Relaxed structures from a DFT study of Au-Al divacancy in AuAl (P21/m)

They can include metastable forms and reference structures, such as a clean host or a free molecule. Learned potentials proposed many of the starting structures, and made any amorphous part.

A periodic cell (47 Al and 47 Au atoms), relaxed in r2SCAN:
94
Lattice="12.6613 0 0.0009 0.4934 0 -12.6877 6.084 10.2602 6.3443" pbc="T T T"
Al 13.601 0.874 -11.571
Al 7.269 0.844 -11.537
Al 3.916 2.567 -10.658
Al 10.271 2.567 -10.634
Au 11.845 0.818 -9.546
Au 5.512 0.856 -9.513
Au 7.894 2.566 -9.491
Au 14.207 2.567 -9.515
Au 5.512 4.277 -9.512
Au 11.844 4.315 -9.545
Al 9.485 0.845 -8.394
Al 9.483 4.287 -8.394
Al 3.141 0.903 -8.35
Al 3.142 4.231 -8.348
Al 6.108 2.566 -7.472
Al 12.497 2.566 -7.486
Al 6.112 5.974 -7.477
Al 12.471 5.986 -7.465
Au 8.542 2.565 -6.483
Au 8.536 5.975 -6.46
Au 8.534 9.411 -6.45
Au 14.862 9.421 -6.492
Au 14.884 5.987 -6.449
Au 2.207 2.566 -6.335
Au 4.606 0.875 -6.202
Au 10.966 0.872 -6.23
Au 4.606 4.255 -6.199
Au 10.965 4.259 -6.231
Au 10.943 7.711 -6.245
Au 17.275 7.684 -6.211
Al 7.003 0.882 -5.194
Al 13.394 0.882 -5.166
Al 7.004 4.248 -5.193
Al 13.392 4.25 -5.166
Al 7.022 7.697 -5.2
Al 13.367 7.695 -5.209
Al 9.99 2.565 -4.31
Al 16.349 5.864 -4.263
Al 10.029 5.977 -4.32
Al 10.01 9.401 -4.279
Al 16.315 9.405 -4.323
Au 11.622 0.923 -3.207
Au 5.217 1.022 -3.208
Au 5.216 4.108 -3.21
Au 11.621 4.209 -3.207
Au 7.638 6.003 -3.166
Au 5.239 7.689 -3.201
Au 11.626 7.669 -3.198
Au 7.645 2.565 -3.147
Au 13.983 5.823 -3.123
Au 7.653 9.409 -3.144
Au 13.97 9.388 -3.142
Al 9.229 0.852 -2.057
Al 2.902 1.034 -2.084
Al 2.902 4.101 -2.084
Al 9.227 4.28 -2.058
Al 15.527 7.643 -2.062
Al 9.256 7.696 -2.039
Al 12.292 2.566 -1.251
Al 5.851 5.952 -1.2
Al 5.857 2.567 -1.099
Al 12.201 5.96 -1.139
Al 5.894 9.406 -1.122
Al 12.197 9.417 -1.135
Au 1.962 2.569 -0.211
Au 8.279 2.566 -0.11
Au 8.285 5.972 -0.148
Au 14.618 5.982 -0.106
Au 8.307 9.404 -0.106
Au 14.62 9.417 -0.117
Au 10.704 0.901 0.095
Au 10.703 4.232 0.094
Au 10.697 7.708 0.133
Au 17.026 7.68 0.098
Au 4.356 0.826 0.152
Au 4.357 4.31 0.152
Al 13.104 4.26 1.117
Al 6.789 7.697 1.135
Al 13.106 7.695 1.145
Al 6.777 4.289 1.152
Al 9.737 5.987 2.021
Al 16.112 9.415 2.024
Al 16.093 5.992 2.066
Al 9.772 9.529 2.08
Au 5.047 7.724 3.147
Au 11.322 7.704 3.144
Au 7.391 6.006 3.202
Au 13.736 5.983 3.2
Au 13.721 9.39 3.179
Au 7.406 9.569 3.221
Al 8.95 7.749 4.283
Al 15.338 7.696 4.306
Al 11.934 9.441 5.146
Al 5.625 9.433 5.205

A periodic cell (47 Al and 47 Au atoms), relaxed in r2SCAN:
94
Lattice="12.6613 0 0.0009 0.4934 0 -12.6877 6.084 10.2602 6.3443" pbc="T T T"
Al 13.604 0.84 -11.555
Al 7.241 0.838 -11.493
Al 10.156 2.564 -10.777
Al 3.933 2.564 -10.605
Au 7.867 2.564 -9.647
Au 5.487 0.812 -9.465
Au 11.811 0.914 -9.548
Au 14.204 2.564 -9.511
Au 11.811 4.215 -9.549
Au 5.487 4.316 -9.465
Al 3.095 0.846 -8.395
Al 9.456 0.877 -8.392
Al 3.095 4.282 -8.395
Al 9.457 4.251 -8.391
Al 6.167 2.564 -7.517
Al 12.457 2.564 -7.465
Al 6.127 6.028 -7.45
Al 12.465 6.002 -7.51
Au 8.557 2.564 -6.464
Au 8.544 5.996 -6.457
Au 14.877 6.009 -6.472
Au 8.542 9.397 -6.493
Au 14.873 9.536 -6.455
Au 2.208 2.564 -6.434
Au 4.614 0.86 -6.275
Au 4.614 4.269 -6.275
Au 10.955 0.814 -6.24
Au 10.955 4.315 -6.239
Au 10.966 7.706 -6.23
Au 17.252 7.724 -6.209
Al 13.361 0.831 -5.212
Al 7.01 0.861 -5.213
Al 7.01 4.268 -5.214
Al 13.361 4.298 -5.212
Al 7.025 7.698 -5.192
Al 13.389 7.733 -5.216
Al 3.75 2.564 -4.3
Al 10.031 2.564 -4.322
Al 9.999 5.971 -4.28
Al 16.35 5.955 -4.312
Al 10.003 9.414 -4.341
Al 16.329 9.431 -4.282
Au 5.299 0.844 -3.187
Au 11.601 0.865 -3.198
Au 7.667 2.564 -3.178
Au 14.003 2.564 -3.167
Au 5.299 4.285 -3.187
Au 11.602 4.263 -3.198
Au 5.265 7.675 -3.194
Au 11.599 7.692 -3.214
Au 7.623 9.393 -3.165
Au 13.996 5.949 -3.139
Au 7.651 5.957 -3.132
Au 13.966 9.373 -3.111
Al 2.972 0.892 -2.03
Al 9.21 0.938 -2.005
Al 2.973 4.237 -2.03
Al 9.21 4.19 -2.005
Al 9.23 7.675 -2.047
Al 15.585 7.675 -2.045
Al 12.183 5.973 -1.157
Al 5.888 9.387 -1.167
Al 12.216 2.564 -1.144
Al 5.871 5.862 -1.111
Al 12.211 9.36 -1.106
Au 1.964 2.564 -0.111
Au 8.296 5.852 -0.112
Au 14.626 5.991 -0.149
Au 8.3 9.379 -0.128
Au 14.628 9.392 -0.112
Au 10.665 0.911 0.129
Au 4.405 0.974 0.143
Au 4.404 4.154 0.143
Au 10.665 4.217 0.129
Au 10.675 7.665 0.134
Au 17.05 7.682 0.114
Al 13.111 4.288 1.133
Al 6.812 7.655 1.127
Al 6.748 4.291 1.195
Al 13.109 7.69 1.152
Al 16.087 5.974 2.003
Al 9.772 9.433 2.031
Al 9.752 5.958 2.061
Al 16.083 9.417 2.064
Au 5.022 7.696 3.129
Au 7.389 6.015 3.232
Au 13.707 5.995 3.18
Au 11.349 7.714 3.15
Au 7.418 9.44 3.204
Au 13.735 9.431 3.212
Al 9.008 7.713 4.298
Al 15.315 7.713 4.297
Al 18.267 9.416 5.187
Al 11.955 9.526 5.233

A periodic cell (47 Al and 47 Au atoms), relaxed in r2SCAN:
94
Lattice="12.6613 0 0.0009 0.4934 0 -12.6877 6.084 10.2602 6.3443" pbc="T T T"
Al 13.579 0.834 -11.595
Al 7.266 0.844 -11.545
Al 3.943 2.575 -10.658
Al 10.268 2.566 -10.655
Au 11.84 0.836 -9.579
Au 14.217 2.568 -9.555
Au 5.514 0.85 -9.516
Au 7.89 2.574 -9.492
Au 5.511 4.294 -9.521
Au 11.839 4.316 -9.533
Al 3.153 0.903 -8.365
Al 9.48 0.861 -8.385
Al 3.15 4.228 -8.352
Al 9.479 4.261 -8.365
Al 6.139 2.57 -7.469
Al 12.508 2.56 -7.515
Al 6.105 5.977 -7.474
Al 12.469 5.96 -7.454
Au 8.545 5.967 -6.453
Au 8.533 9.416 -6.496
Au 14.861 9.398 -6.479
Au 2.236 2.531 -6.405
Au 8.57 2.557 -6.409
Au 14.879 5.946 -6.429
Au 4.637 0.884 -6.204
Au 10.989 0.87 -6.216
Au 4.622 4.231 -6.189
Au 10.976 4.23 -6.209
Au 10.944 7.703 -6.242
Au 17.267 7.654 -6.18
Al 7.01 0.872 -5.177
Al 13.324 0.878 -5.156
Al 13.397 4.189 -5.163
Al 7.015 4.26 -5.182
Al 7.036 7.702 -5.203
Al 13.365 7.686 -5.211
Al 16.355 5.887 -4.259
Al 10.034 5.968 -4.309
Al 9.998 9.41 -4.303
Al 16.318 9.41 -4.322
Al 10.124 2.319 -4.219
Au 5.261 0.963 -3.194
Au 7.632 2.591 -3.153
Au 5.218 4.147 -3.195
Au 11.562 4.174 -3.221
Au 7.654 5.998 -3.156
Au 5.26 7.7 -3.203
Au 11.604 7.694 -3.205
Au 7.653 9.43 -3.151
Au 13.801 2.416 -3.132
Au 13.964 5.946 -3.144
Au 13.973 9.401 -3.138
Al 9.193 0.838 -2.065
Al 2.939 0.948 -2.109
Al 2.877 4.133 -2.126
Al 9.241 4.27 -2.053
Al 9.242 7.721 -2.034
Al 15.561 7.694 -2.038
Al 5.847 5.994 -1.189
Al 12.199 5.984 -1.157
Al 5.868 2.559 -1.12
Al 12.148 2.617 -1.143
Al 5.898 9.41 -1.141
Al 12.22 9.412 -1.123
Au 1.94 2.568 -0.121
Au 8.283 2.57 -0.107
Au 8.269 5.995 -0.141
Au 14.632 5.98 -0.136
Au 14.642 9.422 -0.063
Au 8.31 9.45 -0.094
Au 10.709 0.839 -0.011
Au 4.355 0.833 0.124
Au 4.348 4.294 0.097
Au 10.669 4.328 0.148
Au 10.703 7.709 0.134
Au 17.033 7.713 0.126
Al 6.76 4.293 1.134
Al 13.098 4.306 1.126
Al 6.798 7.73 1.147
Al 13.124 7.675 1.139
Al 9.7 5.997 2.049
Al 16.114 6.018 2.049
Al 9.805 9.492 2.064
Al 16.213 9.647 2.104
Au 11.332 7.661 3.148
Au 5.025 7.829 3.111
Au 7.368 5.994 3.213
Au 13.759 5.988 3.211
Au 13.71 9.346 3.177
Au 7.376 9.508 3.188
Al 8.957 7.725 4.288
Al 15.369 7.699 4.31
Al 5.609 9.362 5.168
Al 11.95 9.418 5.158

A periodic cell (47 Al and 47 Au atoms), relaxed in r2SCAN:
94
Lattice="12.6613 0 0.0009 0.4934 0 -12.6877 6.084 10.2602 6.3443" pbc="T T T"
Al 7.263 0.857 -11.576
Al 13.608 0.867 -11.587
Al 3.926 2.628 -10.691
Al 10.25 2.563 -10.662
Au 5.497 0.891 -9.551
Au 11.847 0.859 -9.589
Au 7.893 2.534 -9.491
Au 14.223 2.571 -9.527
Au 5.522 4.288 -9.499
Au 11.835 4.286 -9.532
Al 3.159 0.875 -8.398
Al 9.514 0.858 -8.363
Al 3.138 4.272 -8.379
Al 9.449 4.265 -8.373
Al 12.483 2.543 -7.499
Al 6.161 2.55 -7.456
Al 6.133 6.005 -7.463
Al 12.47 5.981 -7.481
Au 14.884 6.001 -6.464
Au 8.529 9.412 -6.483
Au 14.875 9.386 -6.457
Au 2.217 2.508 -6.445
Au 8.576 2.545 -6.396
Au 8.559 5.979 -6.428
Au 4.626 0.869 -6.197
Au 10.994 0.857 -6.176
Au 4.626 4.261 -6.226
Au 10.963 4.252 -6.234
Au 17.267 7.647 -6.161
Au 10.959 7.691 -6.196
Al 7.024 0.842 -5.184
Al 7.055 4.269 -5.188
Al 13.38 4.255 -5.223
Al 7.031 7.7 -5.192
Al 13.385 7.684 -5.151
Al 13.313 0.857 -5.061
Al 10.066 5.965 -4.28
Al 9.994 9.438 -4.321
Al 16.333 9.403 -4.297
Al 10.132 2.307 -4.211
Al 3.643 2.658 -4.219
Al 16.267 5.867 -4.204
Au 5.243 0.869 -3.184
Au 11.585 4.151 -3.224
Au 5.33 4.288 -3.199
Au 5.243 7.659 -3.192
Au 11.594 7.742 -3.19
Au 7.637 9.413 -3.156
Au 7.653 2.544 -3.147
Au 13.944 2.623 -3.148
Au 13.939 5.872 -3.142
Au 7.692 5.998 -3.143
Au 13.972 9.441 -3.134
Al 2.827 0.914 -2.071
Al 9.265 4.244 -2.062
Al 15.494 7.625 -2.059
Al 9.226 0.812 -2.045
Al 9.237 7.729 -2.026
Al 5.857 2.6 -1.165
Al 12.197 2.626 -1.162
Al 5.848 5.966 -1.162
Al 12.209 5.963 -1.163
Al 5.881 9.421 -1.158
Al 12.215 9.417 -1.131
Au 1.943 2.597 -0.153
Au 8.272 2.589 -0.123
Au 8.26 5.965 -0.13
Au 14.618 5.968 -0.138
Au 14.643 9.404 -0.082
Au 8.291 9.457 -0.113
Au 10.734 0.86 -0.003
Au 4.327 4.275 0.028
Au 4.351 0.881 0.08
Au 10.698 7.692 0.132
Au 17.018 7.697 0.085
Au 10.674 4.311 0.151
Al 6.732 4.28 1.15
Al 13.118 4.287 1.133
Al 6.775 7.722 1.105
Al 13.127 7.681 1.132
Al 16.125 5.978 2.007
Al 9.717 5.986 2.055
Al 9.749 9.409 2.057
Al 16.178 9.609 2.097
Au 11.336 7.672 3.146
Au 5.005 7.798 3.103
Au 7.375 6.031 3.206
Au 13.751 6.009 3.176
Au 7.365 9.402 3.195
Au 13.695 9.364 3.199
Al 9.003 7.689 4.335
Al 15.369 7.708 4.294
Al 5.598 9.348 5.173
Al 11.958 9.4 5.212

A periodic cell (47 Al and 47 Au atoms), relaxed in r2SCAN:
94
Lattice="12.6613 0 0.0009 0.4934 0 -12.6877 6.084 10.2602 6.3443" pbc="T T T"
Al 13.583 0.825 -11.563
Al 7.252 0.851 -11.548
Al 3.94 2.568 -10.66
Al 10.263 2.567 -10.645
Au 11.839 0.843 -9.53
Au 5.507 0.857 -9.521
Au 7.891 2.579 -9.49
Au 14.211 2.576 -9.544
Au 5.534 4.294 -9.519
Au 11.815 4.325 -9.537
Al 9.484 0.872 -8.383
Al 3.173 4.228 -8.354
Al 9.446 4.319 -8.389
Al 3.141 0.897 -8.344
Al 6.122 2.577 -7.473
Al 12.501 2.567 -7.493
Al 6.106 6.016 -7.481
Al 12.465 5.973 -7.453
Au 8.55 2.563 -6.453
Au 8.536 6.01 -6.475
Au 8.524 9.427 -6.538
Au 14.847 9.402 -6.48
Au 2.243 2.576 -6.417
Au 14.877 5.964 -6.422
Au 10.929 7.715 -6.28
Au 4.624 0.887 -6.212
Au 10.974 0.872 -6.219
Au 4.63 4.259 -6.194
Au 10.958 4.256 -6.229
Au 17.278 7.724 -6.215
Al 7.006 0.869 -5.187
Al 13.389 4.212 -5.163
Al 7.028 4.284 -5.197
Al 7.033 7.735 -5.196
Al 13.35 7.691 -5.201
Al 13.405 0.899 -5.142
Al 10.034 2.547 -4.29
Al 16.385 5.905 -4.271
Al 10.013 6.023 -4.332
Al 9.987 9.416 -4.309
Al 16.315 9.409 -4.302
Au 11.59 0.741 -3.204
Au 5.269 0.997 -3.18
Au 7.663 2.582 -3.157
Au 5.258 4.159 -3.208
Au 11.586 4.296 -3.199
Au 7.649 6.022 -3.168
Au 5.263 7.712 -3.195
Au 11.605 7.705 -3.202
Au 13.897 2.438 -3.106
Au 13.992 5.926 -3.14
Au 7.647 9.437 -3.101
Au 13.971 9.417 -3.146
Al 2.839 0.726 -2.152
Al 9.204 0.83 -2.056
Al 2.927 4.108 -2.143
Al 9.234 4.293 -2.064
Al 15.555 7.676 -2.061
Al 9.235 7.732 -2.022
Al 12.171 2.532 -1.153
Al 5.863 5.972 -1.19
Al 5.862 2.582 -1.122
Al 12.208 5.979 -1.148
Al 5.903 9.406 -1.09
Al 12.195 9.414 -1.136
Au 8.284 5.959 -0.161
Au 1.947 2.55 -0.119
Au 8.277 2.562 -0.114
Au 14.622 5.969 -0.143
Au 14.614 9.414 -0.136
Au 8.284 9.424 0.036
Au 4.347 0.838 0.09
Au 10.687 0.811 0.098
Au 4.342 4.293 0.105
Au 10.684 4.275 0.114
Au 10.699 7.688 0.116
Au 17.03 7.679 0.11
Al 6.769 4.3 1.15
Al 13.098 4.276 1.115
Al 13.116 7.675 1.133
Al 6.801 7.671 1.163
Al 9.699 6.019 2.037
Al 16.094 5.982 2.043
Al 16.072 9.373 2.015
Al 9.873 9.48 2.055
Au 5.041 7.754 3.143
Au 13.752 5.931 3.209
Au 7.395 6.133 3.231
Au 11.373 7.642 3.154
Au 13.718 9.357 3.18
Al 8.9 7.949 4.207
Al 15.323 7.66 4.318
Al 5.698 9.396 5.114
Al 11.951 9.42 5.155

A periodic cell (47 Al and 47 Au atoms), relaxed in r2SCAN:
94
Lattice="12.6613 0 0.0009 0.4934 0 -12.6877 6.084 10.2602 6.3443" pbc="T T T"
Al 7.256 0.847 -11.553
Al 13.598 0.854 -11.567
Al 3.911 2.566 -10.641
Al 10.261 2.566 -10.647
Au 11.853 0.834 -9.55
Au 5.512 0.868 -9.523
Au 7.896 2.566 -9.48
Au 5.512 4.264 -9.523
Au 11.854 4.296 -9.55
Au 14.235 2.565 -9.415
Al 9.504 0.863 -8.387
Al 9.505 4.268 -8.386
Al 3.144 0.921 -8.295
Al 3.144 4.21 -8.295
Al 6.092 2.566 -7.454
Al 12.473 2.565 -7.491
Al 12.493 5.949 -7.452
Al 6.112 5.989 -7.508
Au 8.551 2.566 -6.468
Au 8.521 5.986 -6.477
Au 8.541 9.418 -6.49
Au 14.857 9.386 -6.472
Au 14.88 5.822 -6.391
Au 4.637 0.858 -6.188
Au 10.947 0.857 -6.201
Au 4.637 4.273 -6.188
Au 10.948 4.274 -6.2
Au 10.953 7.686 -6.238
Au 17.265 7.671 -6.212
Al 7.038 0.882 -5.175
Al 13.445 1.103 -5.238
Al 13.446 4.027 -5.238
Al 7.038 4.25 -5.175
Al 7.027 7.713 -5.208
Al 13.384 7.653 -5.215
Al 10.015 2.565 -4.279
Al 16.392 5.898 -4.261
Al 9.984 6.025 -4.313
Al 10.002 9.431 -4.295
Al 16.323 9.405 -4.312
Au 11.57 0.797 -3.22
Au 5.273 0.975 -3.206
Au 5.273 4.157 -3.206
Au 11.571 4.334 -3.22
Au 13.993 5.951 -3.166
Au 5.267 7.722 -3.194
Au 11.607 7.7 -3.216
Au 13.979 9.421 -3.157
Au 7.668 2.566 -3.127
Au 13.875 2.565 -3.133
Au 7.643 6.039 -3.148
Au 7.658 9.443 -3.15
Al 9.219 0.82 -2.052
Al 2.94 0.978 -2.14
Al 2.939 4.152 -2.141
Al 9.22 4.312 -2.052
Al 15.558 7.679 -2.064
Al 9.235 7.753 -2.016
Al 12.167 2.565 -1.157
Al 5.857 5.98 -1.182
Al 12.206 5.989 -1.155
Al 12.196 9.402 -1.164
Al 5.862 2.566 -1.126
Al 5.916 9.442 -1.109
Au 1.949 2.565 -0.111
Au 8.276 2.566 -0.112
Au 8.28 6.006 -0.128
Au 14.625 5.973 -0.146
Au 14.604 9.406 -0.133
Au 8.303 9.57 -0.047
Au 4.348 0.838 0.103
Au 10.679 0.846 0.109
Au 4.348 4.293 0.103
Au 10.679 4.286 0.109
Au 10.688 7.72 0.131
Au 17.037 7.705 0.106
Al 6.763 4.285 1.135
Al 13.104 4.277 1.12
Al 6.806 7.739 1.129
Al 13.112 7.678 1.136
Al 9.746 5.986 2.031
Al 16.086 5.96 2.049
Al 16.067 9.366 2.031
Al 9.815 9.493 2.083
Au 5.03 7.691 3.128
Au 11.351 7.669 3.15
Au 13.742 5.948 3.195
Au 7.402 5.971 3.186
Au 7.415 9.44 3.178
Au 13.726 9.352 3.196
Al 15.318 7.638 4.328
Al 8.981 7.713 4.28
Al 5.629 9.402 5.189
Al 11.941 9.411 5.162

A periodic cell (47 Al and 47 Au atoms), relaxed in r2SCAN:
94
Lattice="12.6613 0 0.0009 0.4934 0 -12.6877 6.084 10.2602 6.3443" pbc="T T T"
Al 13.6 0.838 -11.578
Al 7.249 0.857 -11.563
Al 3.95 2.557 -10.67
Al 10.259 2.571 -10.647
Au 11.848 0.85 -9.541
Au 5.517 0.85 -9.54
Au 7.891 2.578 -9.493
Au 14.219 2.571 -9.543
Au 5.507 4.291 -9.514
Au 11.842 4.291 -9.541
Al 3.143 0.895 -8.373
Al 9.487 0.859 -8.395
Al 3.144 4.228 -8.358
Al 9.491 4.265 -8.373
Al 6.126 2.555 -7.474
Al 12.501 2.564 -7.489
Al 6.129 5.962 -7.472
Al 12.464 5.976 -7.472
Au 8.541 2.515 -6.453
Au 8.54 5.963 -6.461
Au 8.545 9.402 -6.492
Au 14.858 9.403 -6.464
Au 2.248 2.554 -6.402
Au 14.886 5.95 -6.438
Au 4.633 0.872 -6.21
Au 10.975 0.858 -6.22
Au 4.629 4.24 -6.205
Au 10.967 4.251 -6.21
Au 10.937 7.665 -6.211
Au 17.277 7.679 -6.225
Al 13.38 0.893 -5.179
Al 7.023 4.222 -5.182
Al 13.394 4.228 -5.179
Al 7.035 7.694 -5.212
Al 13.365 7.678 -5.205
Al 6.904 0.875 -5.08
Al 9.991 2.559 -4.289
Al 16.392 5.895 -4.286
Al 9.996 6.002 -4.294
Al 10.01 9.432 -4.331
Al 16.34 9.396 -4.305
Au 11.567 0.835 -3.189
Au 5.289 4.175 -3.197
Au 11.572 4.298 -3.199
Au 14.002 5.959 -3.15
Au 5.275 7.69 -3.205
Au 11.608 7.709 -3.202
Au 7.655 9.427 -3.156
Au 13.983 9.402 -3.155
Au 7.592 2.51 -3.145
Au 13.907 2.557 -3.129
Au 7.659 6.04 -3.147
Al 2.941 0.937 -2.138
Al 2.964 4.154 -2.142
Al 9.204 0.85 -2.039
Al 9.196 4.279 -2.046
Al 9.252 7.747 -2.021
Al 15.578 7.698 -2.047
Al 5.858 2.589 -1.179
Al 5.866 5.992 -1.168
Al 12.206 5.995 -1.158
Al 12.191 2.569 -1.135
Al 5.911 9.406 -1.129
Al 12.218 9.417 -1.135
Au 14.63 5.969 -0.173
Au 1.954 2.58 -0.105
Au 8.278 2.567 -0.113
Au 8.288 5.987 -0.117
Au 8.324 9.438 -0.059
Au 14.613 9.461 -0.102
Au 4.382 0.85 -0.028
Au 10.688 0.845 0.115
Au 4.35 4.308 0.122
Au 10.684 4.291 0.111
Au 10.71 7.699 0.124
Au 17.033 7.713 0.13
Al 6.759 4.281 1.138
Al 13.1 4.307 1.118
Al 6.801 7.708 1.149
Al 13.141 7.698 1.135
Al 9.775 6.019 2.048
Al 16.044 5.97 2.039
Al 16.081 9.385 2.051
Al 9.918 9.651 2.085
Au 5.002 7.653 3.146
Au 11.353 7.795 3.116
Au 7.413 5.988 3.196
Au 13.711 5.965 3.206
Au 7.387 9.416 3.192
Au 13.693 9.443 3.192
Al 9.013 7.722 4.279
Al 15.293 7.68 4.317
Al 5.631 9.397 5.194
Al 11.943 9.365 5.171

A periodic cell (47 Al and 47 Au atoms), relaxed in r2SCAN:
94
Lattice="12.6613 0 0.0009 0.4934 0 -12.6877 6.084 10.2602 6.3443" pbc="T T T"
Al 0.972 0.84 -11.551
Al 7.247 0.939 -11.548
Al 3.955 2.521 -10.723
Al 10.224 2.563 -10.649
Au 5.5 0.842 -9.643
Au 11.831 0.862 -9.54
Au 14.222 2.562 -9.52
Au 5.507 4.28 -9.542
Au 11.841 4.262 -9.545
Au 7.873 2.599 -9.447
Al 3.151 0.865 -8.419
Al 9.456 0.862 -8.388
Al 3.151 4.256 -8.422
Al 9.487 4.281 -8.373
Al 6.122 2.567 -7.48
Al 12.469 2.575 -7.484
Al 6.147 5.978 -7.494
Al 12.447 6.014 -7.488
Au 2.215 2.584 -6.451
Au 8.548 5.977 -6.46
Au 14.863 5.982 -6.468
Au 8.581 9.443 -6.499
Au 14.831 9.457 -6.468
Au 8.537 2.57 -6.415
Au 4.604 0.862 -6.254
Au 10.953 0.853 -6.237
Au 4.607 4.282 -6.242
Au 10.958 4.293 -6.22
Au 17.279 7.671 -6.218
Au 10.941 7.776 -6.248
Al 6.991 0.87 -5.169
Al 13.364 0.853 -5.221
Al 7.001 4.267 -5.18
Al 13.364 4.271 -5.182
Al 7.052 7.702 -5.198
Al 13.35 7.705 -5.217
Al 10.016 9.427 -4.359
Al 3.731 2.537 -4.279
Al 10.015 2.564 -4.295
Al 10.003 5.989 -4.295
Al 16.334 5.951 -4.294
Al 16.318 9.41 -4.305
Au 11.594 0.852 -3.192
Au 5.274 4.276 -3.165
Au 11.597 4.267 -3.186
Au 5.256 7.69 -3.208
Au 11.596 7.694 -3.198
Au 7.638 9.406 -3.155
Au 13.963 9.39 -3.154
Au 5.286 0.838 -3.107
Au 14.002 2.5 -3.148
Au 7.626 2.561 -3.135
Au 7.635 5.976 -3.136
Au 13.987 5.958 -3.13
Al 9.23 7.697 -2.057
Al 9.227 0.871 -2.05
Al 2.935 4.217 -2.032
Al 9.206 4.251 -2.03
Al 15.568 7.702 -2.045
Al 3.064 0.885 -1.881
Al 5.877 9.393 -1.152
Al 12.215 2.56 -1.14
Al 5.842 5.916 -1.126
Al 12.189 6 -1.149
Al 12.211 9.42 -1.145
Au 2.004 2.52 -0.138
Au 8.311 2.533 -0.126
Au 8.266 5.969 -0.108
Au 14.597 6.031 -0.136
Au 8.289 9.397 -0.133
Au 14.614 9.431 -0.108
Au 10.714 0.835 0.126
Au 4.327 4.24 0.136
Au 10.702 4.287 0.117
Au 10.681 7.709 0.113
Au 17.021 7.699 0.119
Al 6.725 4.163 1.047
Al 13.132 4.279 1.127
Al 6.78 7.708 1.147
Al 13.096 7.723 1.139
Al 9.755 5.975 2.037
Al 16.094 5.991 2.019
Al 9.769 9.444 2.042
Al 16.088 9.403 2.05
Au 11.345 7.678 3.127
Au 7.394 5.959 3.154
Au 13.726 5.978 3.19
Au 5.033 7.701 3.15
Au 13.727 9.395 3.202
Au 7.436 9.486 3.216
Al 8.973 7.699 4.278
Al 15.314 7.697 4.312
Al 5.632 9.387 5.2
Al 11.887 9.506 5.196

A periodic cell (47 Al and 47 Au atoms), relaxed in r2SCAN:
94
Lattice="12.6613 0 0.0009 0.4934 0 -12.6877 6.084 10.2602 6.3443" pbc="T T T"
Al 13.593 0.832 -11.594
Al 7.245 0.847 -11.51
Al 3.933 2.553 -10.672
Al 10.247 2.572 -10.634
Au 14.216 2.533 -9.56
Au 11.829 0.836 -9.548
Au 7.878 2.576 -9.455
Au 5.516 4.265 -9.52
Au 11.843 4.296 -9.546
Au 5.488 0.862 -9.449
Al 9.486 0.862 -8.385
Al 3.163 4.182 -8.362
Al 9.494 4.274 -8.377
Al 3.194 0.92 -8.259
Al 12.493 2.568 -7.507
Al 6.114 5.956 -7.492
Al 12.482 5.973 -7.458
Al 6.039 2.402 -7.394
Au 8.559 2.566 -6.46
Au 8.531 5.967 -6.471
Au 8.54 9.416 -6.525
Au 14.857 9.404 -6.463
Au 2.26 2.55 -6.421
Au 14.892 5.943 -6.428
Au 10.975 0.878 -6.214
Au 4.629 4.193 -6.217
Au 10.983 4.266 -6.205
Au 10.936 7.691 -6.233
Au 17.28 7.652 -6.208
Al 6.966 0.856 -5.19
Al 13.4 0.901 -5.181
Al 7.006 4.246 -5.19
Al 13.403 4.229 -5.153
Al 7.046 7.722 -5.206
Al 13.358 7.69 -5.193
Al 9.996 2.562 -4.28
Al 16.388 5.89 -4.276
Al 9.992 6.03 -4.304
Al 9.987 9.438 -4.314
Al 16.306 9.401 -4.309
Au 11.553 0.804 -3.205
Au 5.284 0.955 -3.222
Au 5.254 4.155 -3.199
Au 11.554 4.315 -3.193
Au 7.639 6.042 -3.156
Au 5.264 7.722 -3.207
Au 11.588 7.719 -3.178
Au 7.646 2.569 -3.143
Au 13.873 2.555 -3.136
Au 13.974 5.979 -3.137
Au 13.96 9.402 -3.12
Au 7.653 9.482 -3.144
Al 2.963 0.971 -2.177
Al 9.198 0.828 -2.05
Al 2.918 4.172 -2.138
Al 9.197 4.301 -2.05
Al 15.573 7.684 -2.051
Al 9.227 7.769 -2.031
Al 12.174 2.563 -1.153
Al 5.871 5.979 -1.191
Al 5.87 2.57 -1.12
Al 12.182 6.023 -1.131
Al 5.898 9.415 -1.118
Al 12.177 9.586 -1.074
Au 1.953 2.562 -0.141
Au 8.276 2.557 -0.096
Au 8.298 6.009 -0.141
Au 14.614 5.984 -0.139
Au 14.65 9.411 -0.131
Au 8.355 9.501 -0.106
Au 4.354 0.835 0.092
Au 10.678 0.85 0.109
Au 4.348 4.302 0.098
Au 10.678 4.282 0.104
Au 17.046 7.673 0.119
Au 10.714 7.833 0.103
Al 6.766 4.284 1.136
Al 13.1 4.282 1.109
Al 6.816 7.724 1.14
Al 13.113 7.698 1.139
Al 9.754 6.003 2.009
Al 16.088 5.956 2.048
Al 16.063 9.373 2.033
Al 9.866 9.546 1.996
Au 5.03 7.692 3.128
Au 13.75 5.934 3.211
Au 7.399 5.973 3.189
Au 11.354 7.658 3.155
Au 13.728 9.33 3.211
Au 7.421 9.438 3.181
Al 15.337 7.645 4.324
Al 8.994 7.708 4.257
Al 5.616 9.384 5.191
Al 11.948 9.393 5.179
